Relaxed structures from a DFT study of these cases:
- an O vacancy with added H near the interface of amorphous HfO2 on amorphous InGaZnO4
- an O vacancy near the interface of amorphous HfO2 on amorphous InGaZnO4

They can include metastable forms and reference structures, such as a clean host or a free molecule. Learned potentials proposed many of the starting structures, and made any amorphous part.

A periodic cell (Ga20HHf40In20O159Zn20, charge +1), relaxed in r2SCAN:
260
Lattice="11 0 0 0 11 0 0 0 26.3517" pbc="T T T"
O 7.854 1.026 0.064
O 6.046 8.367 0.112
In 1.722 9.283 0.246
O 5.173 0.062 0.463
O 4.377 5.69 0.451
Ga 0.858 4.32 0.723
O 3.437 8.243 0.689
In 9.516 2.155 0.891
O 10.354 5.567 0.896
Zn 5.239 2 1.015
O 0.217 7.933 1.121
O 7.608 9.763 1.541
Zn 6.984 7.511 1.622
O 7.178 5.426 1.711
In 4.839 9.556 1.836
O 0.744 10.278 1.845
In 1.874 1.033 1.908
In 9.692 9.568 1.864
O 0.733 2.829 1.982
O 1.837 5.351 1.989
Zn 7.271 0.588 2.08
O 3.651 2.147 2.195
In 3.638 6.589 2.237
Ga 8.989 5.504 2.268
O 8.801 7.458 2.297
O 6.619 2.414 2.369
Ga 0.656 6.758 2.485
O 9.267 0.825 2.623
O 9.214 3.647 2.66
O 5.363 7.744 2.798
O 3.197 10.439 2.833
Zn 2.951 3.759 2.919
Zn 6.183 4.205 2.913
O 1.984 7.817 3.147
O 5.84 10.858 3.405
O 4.498 4.88 3.475
O 10.457 5.925 3.65
Ga 1.608 9.611 3.581
Zn 4.224 0.933 3.716
In 0.108 3.841 3.79
Zn 8.129 2.461 3.866
O 10.347 9.301 3.927
O 1.226 0.632 4.084
O 7.679 6.011 4.534
In 9.137 7.621 4.522
In 10.194 0.395 4.585
O 1.994 4.011 4.601
In 5.805 7.215 4.774
Ga 6.838 10.404 4.853
O 6.759 3.309 5.03
O 3.69 6.842 4.958
O 7.309 8.68 4.989
O 8.166 0.719 5.212
O 10.208 2.645 5.203
O 3.743 1.748 5.387
O 2.075 9.454 5.438
In 3.65 4.831 5.564
Ga 7.273 4.839 5.898
In 2.026 0.645 6.081
Zn 5.423 2.194 6.072
Ga 3.015 8.037 6.132
O 5.982 0.12 6.339
O 5.652 5.636 6.335
O 9.94 7.542 6.469
O 10.97 10.761 6.479
O 4.77 8.505 6.723
Zn 0.409 8.821 6.765
Ga 10.654 3.082 6.941
Ga 7.735 1.014 7.08
O 0.09 4.792 7.445
O 8.348 4.933 7.398
O 1.839 7.462 7.407
Ga 4.88 10.179 7.485
O 1.015 1.946 7.602
O 3.295 4.529 7.592
Ga 9.783 6.127 7.581
O 6.468 2.292 7.7
Zn 5.569 7 7.737
O 3.144 10.759 7.709
O 9.201 2.197 7.752
O 8.458 10.615 8.038
Zn 1.756 5.647 8.104
In 10.405 0.411 8.405
O 7.201 7.331 8.702
O 0.612 9.565 8.83
In 7.825 3.485 8.915
O 5.734 10.463 9.068
Zn 2.035 2.311 9.16
Ga 4.224 4.564 9.267
O 4.537 6.468 9.28
O 10.267 6.725 9.323
In 7.562 9.253 9.276
Ga 2.388 10.031 9.258
Zn 5.513 1.444 9.461
O 3.946 2.718 9.566
O 6.127 4.497 10.027
O 3.66 8.94 10.003
O 2.404 5.468 10.113
Ga 10.914 8.374 10.071
O 2.175 0.496 10.306
O 7.234 1.937 10.254
O 10.143 0.93 10.366
O 9.024 4.011 10.589
In 6.339 6.645 10.553
Ga 3.172 7.188 10.559
O 9.294 9.094 10.617
Ga 9.632 5.736 10.759
O 1.366 2.824 10.928
O 1.403 7.971 11.099
O 6.504 8.858 11.121
Ga 4.924 9.922 11.097
O 5.062 0.753 11.341
In 8.402 0.661 11.373
Zn 0.659 0.558 11.542
In 3.369 1.897 11.596
Ga 1.705 4.479 11.617
O 8.192 6.497 11.6
Zn 6.795 3.339 11.653
O 0 5.288 11.899
O 4.579 6.783 11.909
O 3.477 3.98 12.17
In 9.88 3.303 12.453
In 8.634 8.491 12.566
O 0.274 9.987 12.661
O 7.969 2.184 12.844
O 4.217 9.492 12.774
Ga 4.48 5.256 12.921
Ga 1.088 8.375 12.991
O 10.772 1.561 13.068
O 6.213 4.5 13.15
O 8.23 10.548 13.119
O 2.619 1.098 13.372
O 10.414 7.532 13.4
Zn 5.509 8.302 13.44
O 2.038 6.711 13.45
O 1.1 3.952 13.575
Zn 7.729 5.872 13.615
O 7.217 7.68 13.819
O 9.289 4.732 13.93
Zn 10.243 10.848 14.02
Hf 0.224 5.774 14.126
Zn 3.315 10.4 14.183
Hf 1.304 2.148 14.43
Hf 7.466 1.045 14.612
O 4.359 5.515 14.749
O 1.933 8.87 14.748
H 5.233 2.197 14.771
Hf 5.862 4.129 15.314
Hf 3.067 7.106 15.252
O 4.725 8.315 15.291
O 0.736 0.317 15.549
O 9.024 0.36 15.542
O 7.576 2.881 15.47
O 10.538 2.778 15.553
O 6.058 0.041 15.674
O 1.659 5.682 15.802
O 2.629 2.624 15.897
O 7.164 5.477 15.914
O 10.186 5.991 15.919
Hf 9.143 4.263 16.085
O 3.392 10.785 16.118
Hf 4.511 1.392 16.536
Hf 1.405 9.681 16.684
Hf 5.799 9.158 16.766
Hf 10.37 1.23 16.876
O 4.992 3.529 16.947
O 7.551 8.293 16.86
O 2.461 7.814 17.131
O 10.855 8.25 17.094
Hf 0.622 6.388 17.424
Hf 1.949 3.409 17.6
O 0.015 4.199 17.557
O 5.154 7.434 17.808
O 8.45 4.646 17.903
Hf 6.903 6.228 17.917
O 10.454 10.526 17.939
O 5.786 1.318 18.074
Hf 9.094 8.821 18.118
O 0.947 1.794 18.269
O 9.225 1.985 18.321
O 3.391 2.202 18.433
O 2.28 10.165 18.367
O 2.191 5.242 18.572
O 5.099 9.835 18.614
O 7.957 10.412 18.686
Hf 3.571 8.399 19.005
Hf 5.258 3.136 19.103
O 5.926 5.03 19.086
O 8.185 7.206 19.101
Hf 9.841 3.812 19.245
O 10.598 6.033 19.27
Hf 9.559 0.425 19.736
Hf 2.553 0.71 19.717
O 1.631 7.759 19.69
Hf 6.266 0.173 19.83
O 9.954 8.849 20.017
O 6.847 2.425 20.166
O 4.542 1.187 20.44
Hf 1.373 5.774 20.384
O 8.638 4.773 20.508
O 0.493 0.165 20.583
O 0.52 3.945 20.583
O 4.216 7.422 20.634
O 3 9.858 20.638
O 9.675 2.235 20.768
O 4.288 3.839 20.787
Hf 9.239 6.7 20.864
Hf 0.76 9.088 21.047
O 8.062 0.179 21.052
O 2.265 1.982 21.339
O 5.958 9.829 21.485
Hf 7.537 3.51 21.709
O 0.121 6.982 21.738
Hf 4.544 5.675 21.756
O 7.881 7.782 21.848
Hf 0.381 2.231 21.867
O 6.474 5.206 22.149
O 2.451 5.851 22.062
Hf 4.118 2.289 22.313
Hf 4.144 9.197 22.301
Hf 7.883 9.72 22.447
O 2.046 8.642 22.608
O 10.058 9.52 22.575
O 4.005 0.18 22.852
O 6.134 2.421 22.871
O 8.908 5.582 22.858
O 5.034 7.347 23.12
O 8.669 2.862 23.271
O 4.097 4.25 23.254
O 0.586 0.795 23.436
O 0.382 3.39 23.496
Hf 7.226 6.667 23.537
Hf 1.474 6.94 23.507
O 8.498 0.05 24.05
O 7.239 8.688 24.134
O 3.227 2.07 24.277
Hf 9.654 4.385 24.354
Hf 10.389 10.389 24.388
O 3.931 9.238 24.53
O 6.104 0.263 24.551
Hf 7.263 1.973 24.591
O 0.037 5.996 24.617
O 2.915 6.331 24.731
Hf 4.104 0.22 24.89
O 5.862 5.772 24.86
O 0.585 8.591 24.899
Hf 1.184 2.035 24.995
Hf 4.001 4.311 25.232
O 8.444 6.292 25.27
Hf 4.566 7.388 25.345
O 8.215 3.567 25.638
O 5.537 2.992 25.713
Hf 7.255 9.997 25.8
O 10.775 0.784 25.912
O 10.733 3.322 25.913
Hf 10.11 7.241 25.904
O 9.283 9.22 25.926
O 2.249 3.653 26.021
O 2.358 0.364 26.114
Zn 6.908 4.884 26.242

A periodic cell (Ga20HHf40In20O159Zn20, charge +3), relaxed in r2SCAN:
260
Lattice="11 0 0 0 11 0 0 0 26.3517" pbc="T T T"
O 7.902 1.015 0.08
O 6.086 8.36 0.082
In 1.75 9.273 0.27
O 5.202 0.053 0.471
O 4.401 5.694 0.453
Ga 0.85 4.321 0.734
O 3.477 8.247 0.689
O 10.321 5.532 0.818
In 9.548 2.139 0.941
Zn 5.251 1.99 1.035
O 0.252 7.897 1.115
O 7.611 9.753 1.536
Zn 7.001 7.494 1.596
O 7.186 5.417 1.693
O 0.754 10.258 1.849
In 1.879 1.024 1.916
In 4.864 9.559 1.856
In 9.697 9.553 1.866
O 0.74 2.828 1.994
O 1.84 5.364 1.974
Zn 7.287 0.573 2.098
O 3.654 2.139 2.189
Ga 9.002 5.487 2.224
In 3.656 6.589 2.239
O 8.818 7.444 2.266
O 6.637 2.394 2.39
Ga 0.688 6.77 2.513
O 9.284 0.78 2.618
O 9.217 3.633 2.662
O 5.391 7.734 2.774
O 3.21 10.439 2.833
Zn 2.938 3.755 2.886
Zn 6.204 4.195 2.903
O 2.017 7.824 3.154
O 4.509 4.863 3.438
O 5.847 10.848 3.416
O 10.462 5.915 3.618
Ga 1.62 9.615 3.575
Zn 4.24 0.939 3.713
In 0.106 3.838 3.801
Zn 8.123 2.466 3.897
O 10.361 9.27 3.924
O 1.223 0.627 4.066
O 7.694 5.989 4.529
In 9.139 7.601 4.503
In 10.182 0.38 4.559
O 1.999 4.023 4.577
In 5.837 7.205 4.742
O 3.728 6.842 4.925
Ga 6.834 10.395 4.87
O 7.322 8.673 4.992
O 6.74 3.298 5.053
O 8.152 0.724 5.207
O 10.189 2.62 5.184
O 3.738 1.758 5.373
O 2.071 9.449 5.434
In 3.695 4.813 5.495
Ga 7.269 4.828 5.901
In 2.019 0.657 6.048
Zn 5.395 2.204 6.101
Ga 3.032 8.028 6.096
O 5.661 5.648 6.32
O 5.973 0.127 6.352
O 10.955 10.752 6.429
O 9.938 7.518 6.46
O 4.757 8.537 6.716
Zn 0.417 8.804 6.66
Ga 10.64 3.045 6.919
Ga 7.701 1.033 7.066
O 0.091 4.762 7.349
O 8.328 4.908 7.412
O 1.846 7.423 7.35
O 3.335 4.432 7.506
Ga 9.775 6.074 7.533
Ga 4.852 10.202 7.49
O 1.003 1.921 7.592
O 6.44 2.294 7.737
Zn 5.599 7.042 7.68
O 3.127 10.813 7.695
O 9.18 2.194 7.75
Zn 1.78 5.578 7.926
O 8.411 10.616 8.008
In 10.37 0.379 8.334
O 7.178 7.353 8.711
O 0.595 9.554 8.737
In 7.835 3.472 8.947
Zn 2.107 2.237 9.103
Ga 4.267 4.548 9.15
O 5.683 10.483 9.103
O 4.538 6.448 9.189
Ga 2.344 10.04 9.208
O 10.199 6.601 9.297
In 7.538 9.274 9.266
Zn 5.491 1.469 9.5
O 3.94 2.756 9.629
Ga 10.831 8.288 9.84
O 2.389 5.44 9.929
O 3.62 8.926 9.903
O 6.119 4.494 9.988
O 2.237 0.495 10.293
O 10.125 0.853 10.298
O 7.2 1.967 10.308
Ga 3.166 7.162 10.38
In 6.296 6.617 10.523
O 9.303 9.034 10.548
O 9.033 3.961 10.679
Ga 9.6 5.699 10.813
O 1.338 2.788 10.882
O 1.324 7.828 10.854
Ga 4.867 9.951 11.003
O 6.472 8.877 11.124
Zn 0.67 0.746 11.421
In 8.427 0.728 11.383
O 4.998 0.777 11.389
Ga 1.632 4.513 11.35
O 8.126 6.459 11.591
In 3.348 1.998 11.674
Zn 6.714 3.382 11.697
O 4.475 6.781 11.823
O 0.043 5.292 11.95
O 3.208 4.089 12.281
In 8.435 8.442 12.444
In 9.786 3.323 12.614
Ga 0.941 8.256 12.615
O 4.071 9.483 12.638
O 0.82 10.068 12.671
O 7.861 2.163 12.901
Ga 4.35 5.323 12.938
O 10.687 1.5 12.998
O 8.418 10.49 13.048
O 6.093 4.609 13.113
O 10.309 7.636 13.282
Zn 5.346 8.325 13.358
O 2.547 1.297 13.527
O 1.93 6.989 13.535
Zn 2.684 10.355 13.585
Zn 7.514 5.915 13.745
Zn 10.255 10.646 13.737
O 7.061 7.749 13.812
O 9.139 4.815 13.935
O 0.713 3.894 13.971
O 5.119 2.32 14.106
H 4.244 1.888 14.183
Hf 0.154 5.853 14.172
Hf 6.917 1.17 14.497
Hf 0.986 2.055 14.627
O 4.214 5.579 14.78
O 2.085 9.229 15.087
Hf 5.566 4.05 15.334
Hf 2.989 7.328 15.319
O 4.752 8.318 15.284
O 0.144 0.115 15.473
O 7.324 2.81 15.509
O 5.361 0.101 15.649
O 10.05 2.483 15.59
O 8.044 0.044 15.679
O 1.586 5.88 15.751
O 7.03 5.376 15.873
O 10.085 5.979 15.918
Hf 8.99 4.223 16.026
O 2.221 2.151 16.206
Hf 5.913 9.149 16.646
Hf 9.501 0.878 16.653
O 4.702 3.137 16.815
Hf 1.148 9.719 16.81
O 7.636 8.171 16.87
Hf 4.255 0.968 17.121
O 10.768 8.211 17.202
O 2.419 7.925 17.252
O 0.006 4.144 17.423
Hf 0.532 6.312 17.416
Hf 1.854 3.303 17.817
Hf 6.984 6.239 17.832
O 5.266 7.574 17.833
O 8.475 4.653 17.867
O 10.464 10.59 17.904
O 2.456 10.833 17.866
O 5.868 1.368 18.204
Hf 9.043 8.783 18.241
O 4.886 10.059 18.194
O 9.216 1.937 18.327
O 2.108 5.235 18.571
O 7.963 10.465 18.64
O 3.391 2.237 18.684
O 5.8 4.996 18.716
O 0.869 2.147 19.035
Hf 3.639 8.398 18.985
Hf 5.277 3.163 19.138
Hf 9.931 3.722 19.209
O 8.181 7.181 19.19
O 10.578 6.034 19.263
O 1.622 7.865 19.7
Hf 9.711 0.443 19.764
Hf 2.532 0.805 19.928
Hf 6.401 0.335 19.96
O 9.925 9.079 20.049
O 6.865 2.456 20.262
O 8.598 4.667 20.387
Hf 1.389 5.876 20.396
O 3.128 9.878 20.446
O 4.237 7.349 20.547
O 0.604 0.108 20.648
O 4.599 1.203 20.559
O 9.715 2.24 20.805
O 4.38 3.889 20.82
O 0.395 4.159 20.785
Hf 9.234 6.506 20.902
O 8.166 0.204 21.065
Hf 0.695 9.078 21.13
O 6.027 9.832 21.424
O 2.312 2.082 21.5
O 0.099 7.025 21.735
Hf 7.648 3.548 21.805
Hf 4.544 5.698 21.825
Hf 0.399 2.391 21.933
O 7.999 7.737 21.877
O 6.497 5.241 22.113
O 2.454 5.891 22.078
Hf 4.188 9.234 22.287
Hf 4.201 2.33 22.385
Hf 7.981 9.684 22.432
O 2.122 8.67 22.561
O 10.117 9.507 22.624
O 8.885 5.406 22.786
O 4.022 0.176 22.859
O 6.215 2.48 22.938
O 5.064 7.388 23.088
O 8.791 2.812 23.335
O 4.109 4.269 23.288
O 0.573 0.857 23.455
Hf 7.245 6.664 23.539
Hf 1.512 6.981 23.539
O 0.467 3.464 23.581
O 8.527 0.04 24.052
O 7.261 8.704 24.099
O 3.306 2.077 24.338
Hf 9.683 4.397 24.436
Hf 10.42 10.426 24.433
O 3.968 9.233 24.512
O 6.129 0.291 24.569
Hf 7.349 1.958 24.622
O 0.057 6.028 24.584
O 2.935 6.345 24.74
Hf 4.135 0.206 24.918
O 5.881 5.796 24.85
O 0.632 8.613 24.9
Hf 1.224 2.028 25.028
O 8.505 6.297 25.173
Hf 3.994 4.313 25.272
Hf 4.596 7.402 25.352
O 8.218 3.586 25.661
O 5.564 3.054 25.785
Hf 7.274 9.996 25.797
O 10.742 3.276 25.935
Hf 10.135 7.258 25.892
O 9.307 9.221 25.929
O 10.827 0.764 25.958
O 2.252 3.66 26.049
O 2.39 0.349 26.124
Zn 6.809 4.794 26.266

A periodic cell (Ga20HHf40In20O159Zn20, net moment 1 μB), relaxed in r2SCAN:
260
Lattice="11 0 0 0 11 0 0 0 26.3517" pbc="T T T"
O 7.859 1.026 0.055
O 6.054 8.36 0.103
In 1.728 9.276 0.249
O 4.377 5.687 0.443
O 5.174 0.056 0.454
Ga 0.851 4.318 0.722
O 3.446 8.239 0.685
In 9.518 2.153 0.902
O 10.337 5.551 0.88
Zn 5.243 1.996 1.021
O 0.235 7.914 1.114
O 7.601 9.767 1.535
Zn 6.987 7.515 1.629
O 7.178 5.428 1.717
In 4.841 9.559 1.839
O 0.744 10.271 1.833
In 1.868 1.03 1.914
In 9.69 9.572 1.865
O 0.722 2.822 1.973
O 1.836 5.35 1.978
Zn 7.279 0.59 2.091
O 3.648 2.143 2.186
In 3.647 6.582 2.244
Ga 8.99 5.505 2.271
O 8.813 7.465 2.274
O 6.633 2.415 2.353
Ga 0.669 6.759 2.494
O 9.278 0.804 2.612
O 9.215 3.644 2.661
O 5.367 7.748 2.796
O 3.193 10.437 2.826
Zn 2.958 3.754 2.924
Zn 6.197 4.2 2.94
O 1.996 7.82 3.145
O 5.836 10.862 3.399
O 4.499 4.883 3.458
O 10.457 5.926 3.64
Ga 1.604 9.61 3.587
Zn 4.216 0.929 3.72
In 0.109 3.838 3.794
Zn 8.138 2.466 3.884
O 10.362 9.297 3.922
O 1.224 0.627 4.078
O 7.685 6.02 4.518
In 9.144 7.625 4.524
In 10.194 0.39 4.593
O 1.995 4.018 4.594
In 5.806 7.231 4.782
Ga 6.835 10.414 4.853
O 6.747 3.331 5.006
O 3.689 6.836 4.958
O 7.319 8.693 4.973
O 8.161 0.735 5.201
O 10.203 2.64 5.202
O 3.733 1.75 5.381
O 2.078 9.453 5.439
In 3.664 4.821 5.568
Ga 7.28 4.851 5.889
In 2.023 0.648 6.089
Zn 5.408 2.213 6.073
Ga 3.017 8.034 6.135
O 5.978 0.129 6.336
O 5.663 5.651 6.334
O 9.948 7.55 6.468
O 10.973 10.766 6.486
O 4.777 8.509 6.715
Zn 0.413 8.829 6.78
Ga 10.651 3.086 6.943
Ga 7.734 1.025 7.079
O 0.099 4.798 7.43
O 8.355 4.94 7.388
O 1.846 7.471 7.42
Ga 4.884 10.181 7.485
O 1.011 1.951 7.612
O 3.299 4.531 7.6
Ga 9.791 6.132 7.578
O 6.465 2.305 7.69
Zn 5.579 7.009 7.742
O 3.147 10.762 7.714
O 9.197 2.205 7.755
O 8.461 10.617 8.023
Zn 1.761 5.649 8.102
In 10.4 0.423 8.422
O 7.213 7.34 8.707
O 0.614 9.574 8.843
In 7.816 3.504 8.91
O 5.735 10.465 9.072
Zn 2.032 2.317 9.169
Ga 4.224 4.569 9.274
O 4.539 6.481 9.283
O 10.291 6.719 9.321
In 7.576 9.263 9.287
Ga 2.393 10.036 9.263
Zn 5.505 1.444 9.451
O 3.942 2.715 9.574
O 6.117 4.507 10.039
O 3.662 8.946 10.016
O 2.417 5.46 10.123
Ga 10.927 8.367 10.076
O 7.215 1.962 10.248
O 2.173 0.495 10.321
O 10.111 0.94 10.391
O 9.045 4.011 10.57
In 6.349 6.648 10.553
Ga 3.181 7.188 10.562
O 9.309 9.077 10.635
Ga 9.652 5.733 10.756
O 1.359 2.818 10.944
O 1.415 7.959 11.111
O 6.508 8.851 11.136
Ga 4.931 9.921 11.103
In 8.332 0.614 11.349
O 5.079 0.751 11.354
Zn 0.638 0.552 11.537
In 3.373 1.884 11.6
Ga 1.717 4.472 11.625
O 8.207 6.484 11.604
Zn 6.767 3.319 11.656
O 0.01 5.276 11.911
O 4.586 6.78 11.922
O 3.491 3.968 12.174
In 9.87 3.268 12.413
In 8.643 8.476 12.578
O 0.302 9.989 12.679
O 7.961 2.158 12.838
O 4.228 9.487 12.783
Ga 4.488 5.248 12.922
Ga 1.098 8.367 12.997
O 10.789 1.563 13.091
O 8.248 10.533 13.149
O 6.219 4.484 13.16
O 2.646 1.101 13.395
O 10.429 7.524 13.414
Zn 5.518 8.28 13.43
O 2.046 6.705 13.466
O 1.139 3.953 13.591
Zn 7.747 5.848 13.586
O 7.223 7.652 13.824
O 9.303 4.704 13.928
Zn 10.236 10.846 14.01
Hf 0.231 5.757 14.125
Zn 3.324 10.393 14.187
Hf 1.317 2.15 14.429
Hf 7.474 1.037 14.61
H 5.24 2.192 14.781
O 4.365 5.503 14.754
O 1.945 8.862 14.761
Hf 5.871 4.124 15.317
Hf 3.075 7.092 15.258
O 4.733 8.301 15.293
O 7.585 2.877 15.471
O 0.748 0.31 15.564
O 9.032 0.365 15.556
O 10.559 2.779 15.574
O 6.065 0.036 15.678
O 1.669 5.667 15.817
O 2.643 2.61 15.911
O 7.166 5.471 15.924
O 10.193 5.982 15.92
Hf 9.148 4.254 16.082
O 3.41 10.769 16.129
Hf 4.515 1.388 16.536
Hf 1.414 9.673 16.682
Hf 5.797 9.157 16.762
Hf 10.382 1.221 16.877
O 7.551 8.297 16.862
O 5 3.525 16.954
O 2.466 7.805 17.14
O 10.858 8.248 17.097
Hf 0.625 6.383 17.425
Hf 1.953 3.408 17.603
O 0.024 4.201 17.569
O 5.157 7.431 17.813
O 8.457 4.643 17.903
Hf 6.904 6.225 17.916
O 10.454 10.523 17.953
O 5.788 1.315 18.078
Hf 9.096 8.82 18.12
O 0.956 1.793 18.284
O 9.235 1.984 18.324
O 3.395 2.204 18.441
O 2.282 10.162 18.369
O 2.198 5.24 18.581
O 5.103 9.831 18.618
O 7.959 10.411 18.693
Hf 3.572 8.398 19.007
Hf 5.262 3.135 19.105
O 5.931 5.029 19.088
O 8.187 7.203 19.099
Hf 9.844 3.812 19.246
O 10.601 6.033 19.274
Hf 9.559 0.43 19.737
Hf 2.55 0.711 19.716
O 1.633 7.759 19.696
Hf 6.266 0.17 19.833
O 9.955 8.836 20.02
O 6.852 2.425 20.168
O 4.544 1.186 20.442
Hf 1.376 5.774 20.387
O 8.637 4.773 20.505
O 0.49 0.163 20.584
O 0.52 3.947 20.589
O 4.217 7.42 20.636
O 3.001 9.859 20.64
O 9.672 2.238 20.775
O 4.288 3.839 20.788
Hf 9.242 6.698 20.864
O 8.063 0.179 21.055
Hf 0.759 9.088 21.051
O 2.265 1.98 21.34
O 5.96 9.826 21.486
Hf 7.544 3.509 21.712
O 0.122 6.98 21.742
Hf 4.544 5.673 21.759
O 7.883 7.779 21.846
Hf 0.381 2.232 21.871
O 6.475 5.204 22.147
O 2.452 5.851 22.065
Hf 4.12 2.287 22.313
Hf 4.144 9.197 22.303
Hf 7.888 9.718 22.447
O 2.047 8.641 22.609
O 10.063 9.516 22.573
O 4.007 0.179 22.85
O 6.134 2.422 22.867
O 8.907 5.574 22.854
O 5.037 7.345 23.119
O 8.668 2.859 23.279
O 4.097 4.248 23.254
O 0.585 0.793 23.433
O 0.382 3.391 23.495
Hf 7.227 6.664 23.536
Hf 1.471 6.941 23.512
O 8.501 0.041 24.047
O 7.242 8.685 24.13
O 3.225 2.067 24.271
Hf 9.649 4.386 24.363
Hf 10.39 10.385 24.393
O 6.106 0.263 24.544
O 3.934 9.237 24.527
Hf 7.257 1.978 24.599
O 0.034 5.996 24.617
O 2.915 6.331 24.728
Hf 4.104 0.22 24.891
O 5.863 5.766 24.857
O 0.585 8.588 24.898
Hf 1.183 2.03 24.997
Hf 3.999 4.309 25.234
O 8.443 6.291 25.262
Hf 4.569 7.385 25.347
O 8.204 3.575 25.638
O 5.53 2.981 25.706
Hf 7.254 9.998 25.799
O 10.775 0.777 25.907
O 10.728 3.312 25.908
Hf 10.108 7.238 25.912
O 9.284 9.217 25.927
O 2.243 3.654 26.014
O 2.358 0.362 26.107
Zn 6.906 4.895 26.251
